Relaxed structures from a DFT study of an O vacancy near the interface of amorphous HfO2 on amorphous In3GaZn2O8

They can include metastable forms and reference structures, such as a clean host or a free molecule. Learned potentials proposed many of the starting structures, and made any amorphous part.

A periodic cell (Ga10Hf40In30O159Zn20), relaxed in r2SCAN:
259
Lattice="11 0 0 0 11 0 0 0 26.6804" pbc="T T T"
O 4.34 5.739 0.33
In 1.719 9.249 0.263
O 5.058 0.012 0.517
Ga 0.839 4.081 0.745
O 3.471 8.262 0.727
O 10.509 5.394 0.919
In 9.627 1.834 0.954
Zn 5.068 1.878 1.083
O 0.395 7.789 1.129
O 7.003 5.299 1.434
Zn 6.9 7.39 1.427
O 7.413 9.658 1.48
O 8.848 7.34 1.59
In 9.612 9.388 1.797
O 0.581 2.61 1.917
O 0.7 10.215 1.908
In 1.885 0.955 1.981
O 1.938 5.049 1.991
In 4.862 9.508 1.961
In 3.657 6.507 2.113
Zn 7.219 0.424 2.275
O 3.57 2.164 2.421
In 8.88 5.264 2.35
Ga 0.727 6.456 2.407
O 9.232 0.406 2.483
O 6.425 2.278 2.517
Zn 5.921 4.12 2.463
O 9.142 3.2 2.776
O 5.383 7.61 2.767
O 3.128 10.415 2.942
Zn 3.025 3.801 3.303
O 2.111 7.342 3.293
O 4.599 5.024 3.479
O 5.786 10.714 3.543
O 10.504 5.924 3.673
In 1.536 9.251 3.712
Zn 4.245 0.864 3.834
O 10.262 9.092 3.898
Zn 7.741 2.446 3.985
In 10.996 3.393 3.994
O 0.691 1.285 4.271
O 7.882 5.622 4.256
In 9.946 0.135 4.519
In 5.77 6.582 4.678
In 9.236 7.379 4.68
O 1.866 3.936 4.811
O 7.281 8.102 4.878
O 8.007 0.702 4.956
In 6.638 9.952 5.324
O 3.507 1.357 5.494
O 7.041 3.108 5.703
O 9.789 3.666 5.65
O 3.839 6.917 5.686
O 1.847 9.295 5.771
Ga 8.081 4.66 5.879
In 1.547 1.179 6.235
In 2.631 5.256 6.238
O 4.744 9.72 6.339
O 6.314 5.532 6.401
O 10.667 0.053 6.526
Ga 3.357 8.474 6.537
O 9.881 7.949 6.568
Ga 4.266 0.427 6.909
Zn 5.497 3.61 6.923
In 7.63 1.436 6.974
Zn 0.311 9.179 6.982
O 7.458 10.361 7.211
O 5.567 1.589 7.442
O 1.005 5.549 7.446
O 8.819 5.313 7.475
O 3.837 4.277 7.573
In 10.588 3.985 7.669
O 2.74 0.314 7.905
O 0.873 2.272 7.937
Ga 9.144 7.054 7.956
O 9.087 2.336 8.091
Zn 6.349 6.064 8.225
O 2.862 8.096 8.285
In 10.335 0.593 8.569
O 7.531 7.553 8.779
O 6.334 4.115 8.853
O 0.508 9.765 8.865
Zn 1.471 6.72 8.953
In 7.037 9.694 9.107
O 10.434 7.033 9.284
Zn 2.151 1.948 9.383
Zn 5.427 1.313 9.45
In 2.648 9.816 9.522
O 4.996 10.378 9.61
O 7.3 1.209 9.716
In 4.32 4.469 9.655
O 9.064 10.04 9.735
In 8.038 3.369 9.758
O 10.073 4.246 9.807
O 4.007 2.444 9.933
O 5.276 6.446 9.978
O 2.608 5.638 10.231
Ga 10.528 8.812 10.264
O 10.462 1.219 10.522
O 1.359 8.034 10.736
O 2.337 0.463 10.751
Ga 9.841 5.913 10.783
In 7.064 7.083 11.009
In 3.656 7.211 11.122
O 1.688 2.965 11.236
O 8.036 5.276 11.166
O 6.664 9.084 11.194
In 8.564 0.581 11.259
O 9.202 7.672 11.331
In 10.63 3.047 11.612
O 3.557 9.171 11.611
Ga 5.163 10.123 11.583
O 8.514 2.705 11.768
Zn 0.794 0.394 11.862
In 3.6 1.962 11.984
O 4.118 4.188 12.104
O 10.794 9.713 12.083
In 2.063 4.788 12.163
O 10.892 5.253 12.19
O 5.441 0.879 12.256
In 1.3 8.37 12.826
Zn 8.032 4.21 12.899
O 8.077 10.707 13.04
In 9.098 8.801 13.107
O 10.813 1.504 13.156
Ga 5.056 5.406 13.211
O 2.568 6.632 13.181
O 2.614 0.989 13.578
O 6.363 4.205 13.748
O 5.238 9.782 13.665
Zn 5.763 7.855 13.832
O 10.668 7.52 13.897
O 1.206 3.927 13.979
O 7.66 7.649 13.986
Hf 6.362 0.375 14.224
Zn 3.406 10.351 14.332
O 9.191 4.584 14.404
Hf 10.952 5.595 14.389
Zn 9.766 0.714 14.683
Hf 1.171 2.021 14.702
O 2.232 8.779 14.694
O 4.274 5.291 14.994
O 5.2 1.921 15.053
O 8.076 0.384 15.407
Hf 3.141 6.988 15.365
O 0.476 10.945 15.38
Zn 8.236 6.702 15.522
O 4.91 7.965 15.633
O 10.413 2.417 15.669
Hf 5.774 3.908 15.69
O 1.463 5.932 15.831
O 2.456 2.391 16.225
O 5.833 10.765 16.176
O 7.466 2.787 16.334
O 9.964 5.958 16.256
O 3.11 10.736 16.283
Hf 9.22 3.857 16.423
O 6.934 5.429 16.363
Hf 1.366 9.742 16.663
Hf 4.342 1.226 16.832
O 7.64 7.943 17.013
Hf 5.808 8.925 17.172
Hf 7.781 0.922 17.317
O 4.676 3.399 17.323
O 2.519 7.832 17.294
O 10.802 8.294 17.367
O 0.121 4.116 17.587
Hf 0.622 6.417 17.655
O 9.478 10.687 17.661
Hf 2.003 3.321 17.912
O 9.225 2.08 18.248
O 8.604 4.636 18.215
O 5.938 1.272 18.312
Hf 7.059 6.012 18.327
Hf 9.033 8.807 18.318
O 5.3 7.382 18.403
O 4.489 9.889 18.516
O 7.218 10.018 18.504
O 1.288 10.673 18.47
O 3.356 1.892 18.671
O 2.174 5.187 18.71
O 0.88 2.135 19.116
Hf 10.477 0.56 19.229
O 5.963 4.826 19.35
Hf 3.591 8.143 19.343
Hf 5.235 3.002 19.427
Hf 10.037 3.677 19.428
O 10.664 5.873 19.5
O 8.329 7.187 19.472
O 1.474 7.718 19.733
O 10.006 9.476 19.989
Hf 5.896 10.69 20.023
Hf 2.499 0.667 20.078
O 6.823 2.446 20.497
Hf 1.517 5.782 20.636
O 3.614 6.578 20.645
O 4.516 1.03 20.718
O 9.819 1.94 20.706
O 8.715 4.504 20.739
O 2.716 9.701 20.724
O 5.088 9.034 20.909
O 0.633 0.18 21.001
O 0.486 3.99 21.029
O 4.278 3.685 21.13
Hf 9.282 6.356 21.129
Hf 0.697 9.072 21.185
O 7.335 10.661 21.372
O 2.295 1.919 21.707
O 0.091 6.98 21.878
Hf 7.481 3.481 21.991
Hf 0.314 2.143 22.074
O 8.02 7.62 22.087
Hf 4.392 5.489 22.199
O 6.406 5.202 22.382
O 2.254 5.637 22.532
Hf 4.146 2.144 22.64
Hf 3.905 9.129 22.579
Hf 8.2 9.533 22.662
O 1.958 8.56 22.817
O 10.215 9.403 22.795
O 4.192 0.027 23.111
O 8.854 5.377 23.088
O 6.184 2.355 23.252
O 8.891 2.613 23.277
O 4.796 7.362 23.271
O 4.032 4.053 23.617
O 0.601 0.671 23.724
O 0.433 3.249 23.81
Hf 7.253 6.59 23.799
Hf 1.348 6.865 23.823
O 7.266 8.652 24.265
O 8.61 10.923 24.256
Hf 9.723 4.204 24.536
O 3.21 1.834 24.552
Hf 7.52 1.709 24.682
Hf 10.504 10.249 24.689
O 6.13 0.19 24.927
O 10.928 5.908 24.907
O 3.74 9.197 24.858
O 5.755 5.79 25.001
O 2.8 6.302 25.052
O 0.58 8.502 25.24
Hf 4.123 0.117 25.257
Hf 1.172 1.894 25.266
O 8.048 3.512 25.495
O 8.395 6.275 25.499
Hf 3.866 4.311 25.59
Hf 4.483 7.38 25.591
Hf 7.28 9.892 26.079
O 10.841 0.569 26.201
O 10.603 3.127 26.2
O 9.285 9.15 26.221
O 5.299 3.143 26.347
O 2.175 3.507 26.283
Zn 6.766 4.692 26.307
Hf 10.025 7.111 26.355
O 2.382 0.31 26.509
O 7.927 0.965 26.647
O 6.038 8.29 26.562

A periodic cell (Ga10Hf40In30O159Zn20, charge +2), relaxed in r2SCAN:
259
Lattice="11 0 0 0 11 0 0 0 26.6804" pbc="T T T"
O 4.338 5.736 0.337
In 1.717 9.257 0.273
O 5.065 0.002 0.523
O 3.46 8.255 0.736
Ga 0.83 4.079 0.751
In 9.619 1.829 0.949
O 10.503 5.392 0.916
Zn 5.031 1.877 1.056
O 0.397 7.781 1.137
O 6.972 5.299 1.429
Zn 6.896 7.397 1.438
O 7.421 9.633 1.478
O 8.846 7.329 1.622
In 9.608 9.385 1.796
O 0.55 2.618 1.921
O 0.689 10.205 1.919
In 1.849 0.953 2.002
O 1.923 5.029 2.017
In 4.84 9.492 1.961
In 3.64 6.492 2.115
Zn 7.197 0.418 2.206
In 8.854 5.241 2.313
O 3.535 2.169 2.384
Zn 5.888 4.104 2.434
Ga 0.711 6.441 2.409
O 9.214 0.402 2.479
O 6.358 2.25 2.524
O 9.095 3.182 2.761
O 5.366 7.594 2.777
O 3.117 10.412 2.952
Zn 2.988 3.779 3.312
O 2.096 7.313 3.314
O 4.569 4.993 3.48
O 5.79 10.69 3.524
O 10.497 5.853 3.671
In 1.541 9.231 3.712
Zn 4.287 0.892 3.755
Zn 7.708 2.383 3.945
O 10.262 9.07 3.904
In 10.936 3.417 3.961
O 0.662 1.287 4.224
O 7.864 5.589 4.231
In 9.938 0.121 4.496
In 9.215 7.345 4.63
In 5.76 6.529 4.652
O 7.993 0.653 4.949
O 1.822 3.829 4.852
O 7.261 8.043 4.914
In 6.636 9.909 5.293
O 3.512 1.424 5.399
O 7.005 3.046 5.662
O 9.74 3.615 5.654
O 3.838 6.84 5.703
Ga 8.041 4.608 5.834
O 1.85 9.179 5.785
In 1.523 1.357 6.15
In 2.591 5.209 6.213
O 4.719 9.708 6.295
O 6.271 5.442 6.367
O 10.674 0.075 6.501
O 9.867 7.905 6.525
Ga 3.388 8.416 6.492
Ga 4.232 0.437 6.767
Zn 5.444 3.534 6.809
In 7.596 1.391 6.933
Zn 0.25 9.187 6.877
O 7.429 10.314 7.211
O 5.539 1.52 7.432
O 0.963 5.475 7.436
O 3.798 4.173 7.51
O 8.74 5.297 7.454
In 10.478 3.951 7.671
O 2.697 0.398 7.764
O 0.785 2.278 7.911
Ga 9.117 7.04 7.909
O 8.998 2.268 8.131
Zn 6.462 5.937 8.185
O 2.995 8.06 8.321
In 10.286 0.548 8.553
O 6.343 4.001 8.825
O 7.512 7.53 8.75
O 0.473 9.7 8.795
Zn 1.313 6.527 8.989
In 7.019 9.701 9.118
Zn 2.036 2.05 9.348
O 10.367 6.964 9.272
In 2.564 9.943 9.261
Zn 5.345 1.172 9.413
In 4.356 4.35 9.548
O 4.811 10.233 9.68
O 7.206 1.004 9.762
In 7.989 3.26 9.816
O 9.994 4.185 9.816
O 9.066 9.963 9.751
O 3.939 2.349 9.851
O 5.347 6.317 9.965
O 2.694 5.525 10.176
Ga 10.533 8.741 10.229
In 3.629 7.415 10.332
O 10.387 1.18 10.523
O 1.407 7.89 10.612
O 2.216 0.354 10.692
Ga 9.805 5.833 10.805
In 7.136 7.057 10.918
O 1.603 2.92 11.141
O 7.995 5.222 11.236
O 6.607 9.004 11.171
In 8.531 0.492 11.299
O 9.214 7.61 11.324
In 10.578 2.999 11.674
Ga 5.087 9.969 11.655
In 3.442 1.7 11.841
O 8.43 2.636 11.822
Zn 0.694 0.318 11.862
O 3.641 8.786 11.866
O 10.896 9.566 12.014
In 2.094 4.746 12.078
O 5.367 0.78 12.217
O 4.002 3.765 12.195
O 10.919 5.189 12.155
In 1.501 8.263 12.743
Zn 8.04 4.218 12.992
In 9.207 8.724 13.104
O 8.074 10.582 13.085
O 10.777 1.438 13.176
O 2.272 6.376 13.44
O 2.572 0.848 13.548
O 5.282 9.815 13.733
Ga 4.675 3.799 13.817
O 1.264 3.801 13.916
O 7.726 7.479 13.902
O 10.75 7.507 13.879
O 6.457 4.141 14.007
Hf 6.354 0.479 14.19
Zn 6.071 8.154 14.268
O 9.342 4.542 14.401
Hf 0.14 5.596 14.362
Zn 3.413 10.279 14.391
Hf 1.196 1.94 14.704
O 2.299 8.693 14.7
Zn 9.788 0.659 14.763
O 5.066 2.116 14.903
O 4.267 5.115 15.083
O 8.034 0.589 15.38
Hf 3.143 6.878 15.374
O 0.477 10.861 15.374
Zn 8.426 6.814 15.589
O 10.496 2.359 15.735
O 4.904 7.937 15.727
Hf 5.995 4.134 16.036
O 1.551 5.79 15.957
O 5.8 10.897 16.118
O 2.485 2.422 16.203
O 10.086 5.989 16.218
O 3.112 10.774 16.295
O 7.532 2.911 16.442
Hf 9.389 3.889 16.424
O 6.96 5.744 16.455
Hf 1.403 9.719 16.698
Hf 4.311 1.314 16.811
O 7.71 8.153 16.934
Hf 5.813 9.024 17.237
Hf 7.798 1.006 17.349
O 2.511 7.815 17.301
O 4.673 3.426 17.36
O 10.821 8.326 17.387
O 0.148 4.142 17.623
O 9.486 10.774 17.644
Hf 0.677 6.462 17.708
Hf 2.024 3.363 17.907
O 8.67 4.747 18.162
O 5.938 1.328 18.296
O 9.242 2.149 18.279
Hf 9.075 8.901 18.318
Hf 7.141 6.116 18.45
O 5.401 7.483 18.472
O 4.492 9.947 18.536
O 7.219 10.11 18.517
O 1.299 10.707 18.471
O 3.361 1.902 18.65
O 2.207 5.189 18.767
O 0.914 2.187 19.139
Hf 10.499 0.627 19.241
O 6.005 4.823 19.254
Hf 3.626 8.192 19.416
Hf 5.236 3.015 19.462
Hf 10.041 3.744 19.459
O 10.697 5.912 19.523
O 8.407 7.308 19.511
O 1.506 7.749 19.754
O 10.039 9.578 19.983
Hf 2.507 0.712 20.089
Hf 5.91 10.751 20.059
O 6.838 2.463 20.502
O 4.521 1.088 20.724
O 9.826 2 20.724
O 8.653 4.588 20.687
Hf 1.542 5.808 20.669
O 3.656 6.613 20.671
O 2.726 9.743 20.739
O 5.09 9.083 20.924
O 0.652 0.234 21.015
O 4.304 3.736 21.143
O 0.457 4.048 21.072
Hf 9.318 6.392 21.18
Hf 0.709 9.122 21.201
O 7.338 10.695 21.404
O 2.307 1.976 21.714
O 0.119 7.021 21.902
Hf 7.511 3.5 22.001
Hf 0.324 2.179 22.099
O 8.03 7.636 22.106
Hf 4.407 5.523 22.248
O 6.421 5.218 22.39
O 2.273 5.67 22.553
Hf 3.909 9.161 22.614
Hf 4.15 2.18 22.663
Hf 8.201 9.554 22.684
O 1.966 8.6 22.831
O 10.217 9.43 22.793
O 4.192 0.062 23.12
O 8.873 5.378 23.079
O 6.199 2.384 23.251
O 8.905 2.629 23.29
O 4.813 7.393 23.288
O 4.033 4.069 23.632
O 0.603 0.689 23.734
O 0.449 3.271 23.832
Hf 7.263 6.599 23.814
Hf 1.354 6.898 23.844
O 7.272 8.658 24.28
O 8.613 10.934 24.275
O 3.215 1.858 24.572
Hf 9.732 4.215 24.557
Hf 7.516 1.72 24.691
Hf 10.509 10.263 24.699
O 6.129 0.201 24.929
O 10.933 5.926 24.911
O 3.748 9.212 24.866
O 5.754 5.802 25
O 2.801 6.314 25.064
O 0.585 8.515 25.249
Hf 4.123 0.134 25.269
Hf 1.177 1.9 25.282
O 8.054 3.513 25.512
O 8.405 6.262 25.502
Hf 3.854 4.314 25.604
Hf 4.484 7.386 25.599
Hf 7.275 9.889 26.082
O 10.841 0.568 26.216
O 10.6 3.124 26.203
O 9.286 9.146 26.226
O 5.301 3.145 26.338
O 2.17 3.512 26.302
Zn 6.757 4.692 26.299
Hf 10.03 7.118 26.359
O 2.381 0.315 26.519
O 6.032 8.291 26.573
O 7.908 0.964 26.668

A periodic cell (Ga10Hf40In30O159Zn20, charge +1, net moment 1 μB), relaxed in r2SCAN:
259
Lattice="11 0 0 0 11 0 0 0 26.6804" pbc="T T T"
O 4.337 5.724 0.326
In 1.727 9.245 0.283
O 5.08 10.988 0.514
Ga 0.827 4.073 0.749
O 3.477 8.245 0.726
O 10.498 5.38 0.903
In 9.622 1.819 0.954
Zn 5.069 1.863 1.069
O 0.413 7.76 1.127
O 6.982 5.284 1.43
Zn 6.903 7.381 1.433
O 7.426 9.641 1.482
O 8.853 7.328 1.584
In 9.623 9.376 1.804
O 0.565 2.599 1.907
O 0.707 10.184 1.923
In 1.858 0.937 2.02
O 1.93 5.028 2.002
In 4.854 9.489 1.967
In 3.654 6.482 2.112
Zn 7.223 0.391 2.295
In 8.869 5.25 2.321
O 3.557 2.147 2.386
Ga 0.729 6.441 2.417
O 9.238 0.391 2.485
O 6.395 2.243 2.52
Zn 5.919 4.099 2.479
O 9.12 3.185 2.741
O 5.38 7.589 2.766
O 3.13 10.394 2.957
Zn 3.005 3.768 3.293
O 2.119 7.311 3.312
O 4.575 4.995 3.483
O 5.79 10.676 3.549
O 10.504 5.871 3.668
Zn 4.281 0.874 3.783
In 1.562 9.223 3.757
Zn 7.753 2.4 3.946
O 10.281 9.058 3.901
In 10.954 3.388 3.964
O 0.682 1.266 4.242
O 7.87 5.603 4.221
In 9.96 0.096 4.528
In 5.759 6.558 4.665
In 9.238 7.35 4.666
O 1.837 3.827 4.818
O 8.015 0.661 4.936
O 7.277 8.056 4.912
In 6.643 9.913 5.33
O 3.517 1.381 5.429
O 7.017 3.066 5.639
O 9.741 3.619 5.637
O 3.852 6.866 5.736
Ga 8.049 4.628 5.829
O 1.867 9.167 5.83
In 1.542 1.33 6.192
In 2.596 5.218 6.175
O 6.281 5.46 6.361
O 4.745 9.688 6.371
O 10.706 0.064 6.541
O 9.864 7.976 6.55
Ga 3.392 8.413 6.594
Ga 4.25 0.423 6.819
Zn 5.444 3.546 6.771
In 7.626 1.422 6.921
Zn 0.303 9.191 6.973
O 7.478 10.345 7.21
O 0.928 5.53 7.33
O 5.564 1.548 7.406
O 8.76 5.327 7.435
O 3.79 4.154 7.46
In 10.507 3.971 7.65
O 2.72 0.378 7.819
O 0.813 2.295 7.937
Ga 9.103 7.074 7.905
O 9.035 2.301 8.112
Zn 6.452 5.959 8.184
O 2.95 8.058 8.421
In 10.302 0.559 8.578
O 6.339 4.041 8.795
O 7.486 7.548 8.751
Zn 1.343 6.622 8.855
O 0.542 9.715 8.904
In 7.013 9.725 9.102
O 10.372 7 9.246
Zn 5.384 1.293 9.39
Zn 2.062 2.054 9.388
In 2.675 9.969 9.401
In 4.34 4.393 9.503
O 4.919 10.362 9.618
O 7.244 1.11 9.741
In 7.991 3.294 9.782
O 10.012 4.215 9.805
O 9.061 9.98 9.753
O 3.96 2.412 9.894
O 2.6 5.495 9.995
O 5.3 6.329 10.046
Ga 10.543 8.752 10.264
O 10.355 1.191 10.547
In 3.543 7.3 10.58
O 2.278 0.492 10.729
Ga 9.812 5.88 10.763
O 1.293 7.705 10.768
In 7.109 7.1 10.919
O 1.553 2.937 11.181
O 8.004 5.267 11.165
O 6.567 9.044 11.189
In 8.488 0.513 11.294
O 9.214 7.65 11.327
In 10.516 3.019 11.64
O 3.449 9.127 11.574
Ga 5.077 10.089 11.587
Zn 0.733 0.388 11.84
O 8.39 2.683 11.842
In 3.54 1.878 11.934
In 1.988 4.819 11.917
O 10.929 9.63 12.053
O 5.428 0.852 12.245
O 3.95 3.949 12.15
O 10.862 5.216 12.177
In 1.537 8.326 12.74
Zn 7.867 4.274 12.911
O 3.2 6.49 12.855
In 9.253 8.747 13.112
O 8.085 10.583 13.078
O 10.815 1.502 13.177
Ga 4.486 5.142 13.395
O 2.601 0.971 13.587
O 5.184 9.84 13.67
O 6.198 4.586 13.779
O 10.854 7.469 13.814
O 1.28 3.993 13.933
O 7.744 7.538 13.906
Hf 6.364 0.445 14.208
Zn 6.073 8.244 14.157
O 9.13 4.589 14.392
Hf 10.948 5.559 14.366
Zn 3.37 10.37 14.375
Zn 9.818 0.725 14.733
Hf 1.21 2.098 14.656
O 2.34 8.681 14.655
O 5.244 1.992 15.05
O 4.157 5.294 15.225
O 8.078 0.535 15.378
O 0.502 10.939 15.399
Zn 8.228 6.682 15.553
Hf 3.196 7.084 15.61
O 10.48 2.471 15.656
O 5.01 8.002 15.711
Hf 5.798 3.97 15.764
O 1.457 6.026 15.787
O 5.854 10.786 16.145
O 2.481 2.394 16.214
O 9.967 5.96 16.229
O 3.127 10.724 16.309
O 7.467 2.866 16.357
Hf 9.25 3.871 16.428
O 6.891 5.516 16.426
Hf 1.354 9.79 16.731
Hf 4.351 1.25 16.833
O 7.689 8.02 16.992
Hf 7.798 0.971 17.318
O 4.667 3.434 17.341
Hf 5.858 9.004 17.278
O 2.592 7.894 17.378
O 10.838 8.299 17.379
O 0.148 4.157 17.57
Hf 0.591 6.378 17.641
O 9.497 10.727 17.646
Hf 2.036 3.339 17.905
O 9.243 2.132 18.217
O 8.639 4.694 18.197
O 5.95 1.309 18.29
Hf 9.075 8.841 18.329
Hf 7.081 6.052 18.387
O 5.352 7.44 18.464
O 7.251 10.077 18.538
O 1.291 10.719 18.489
O 4.521 9.958 18.559
O 3.369 1.898 18.663
O 2.177 5.222 18.681
O 0.893 2.181 19.11
Hf 10.481 0.606 19.244
Hf 10.057 3.722 19.435
O 5.994 4.834 19.367
Hf 3.631 8.205 19.435
Hf 5.245 3.021 19.451
O 10.681 5.907 19.498
O 8.366 7.239 19.484
O 1.518 7.77 19.79
O 10.033 9.535 19.985
Hf 2.508 0.718 20.113
Hf 5.923 10.762 20.075
O 6.835 2.427 20.492
Hf 1.541 5.821 20.641
O 3.651 6.585 20.642
O 4.519 1.08 20.735
O 9.818 1.988 20.693
O 8.698 4.536 20.708
O 2.73 9.761 20.759
O 5.099 9.088 20.939
O 0.634 0.228 21.009
O 0.482 4.031 21.033
O 4.288 3.71 21.134
Hf 9.301 6.371 21.161
Hf 0.711 9.112 21.217
O 7.357 10.69 21.411
O 2.293 1.965 21.727
O 0.109 7 21.882
Hf 7.506 3.482 21.989
Hf 0.304 2.178 22.1
O 8.027 7.624 22.094
Hf 4.411 5.512 22.223
O 6.423 5.198 22.39
O 2.271 5.665 22.526
Hf 3.916 9.159 22.63
Hf 4.152 2.177 22.668
Hf 8.211 9.535 22.687
O 1.973 8.584 22.833
O 10.226 9.407 22.8
O 4.188 0.063 23.125
O 8.874 5.374 23.071
O 6.199 2.366 23.239
O 8.918 2.618 23.265
O 4.814 7.375 23.272
O 4.038 4.071 23.62
O 0.597 0.689 23.729
O 0.45 3.272 23.82
Hf 7.267 6.585 23.813
Hf 1.358 6.879 23.837
O 7.279 8.646 24.278
O 8.626 10.924 24.261
O 3.221 1.863 24.575
Hf 9.729 4.217 24.553
Hf 7.529 1.702 24.678
Hf 10.516 10.251 24.707
O 6.138 0.191 24.919
O 10.941 5.914 24.906
O 3.774 9.207 24.859
O 5.765 5.793 25.002
O 2.811 6.306 25.046
O 0.595 8.505 25.246
Hf 4.13 0.133 25.275
Hf 1.177 1.895 25.281
O 8.04 3.511 25.476
O 8.419 6.245 25.488
Hf 3.858 4.299 25.598
Hf 4.495 7.375 25.601
Hf 7.28 9.892 26.092
O 10.852 0.557 26.215
O 10.593 3.111 26.191
O 9.291 9.144 26.22
O 5.299 3.125 26.33
O 2.162 3.517 26.286
Zn 6.752 4.669 26.308
Hf 10.036 7.111 26.358
O 2.389 0.305 26.51
O 7.928 0.961 26.638
O 6.048 8.279 26.567
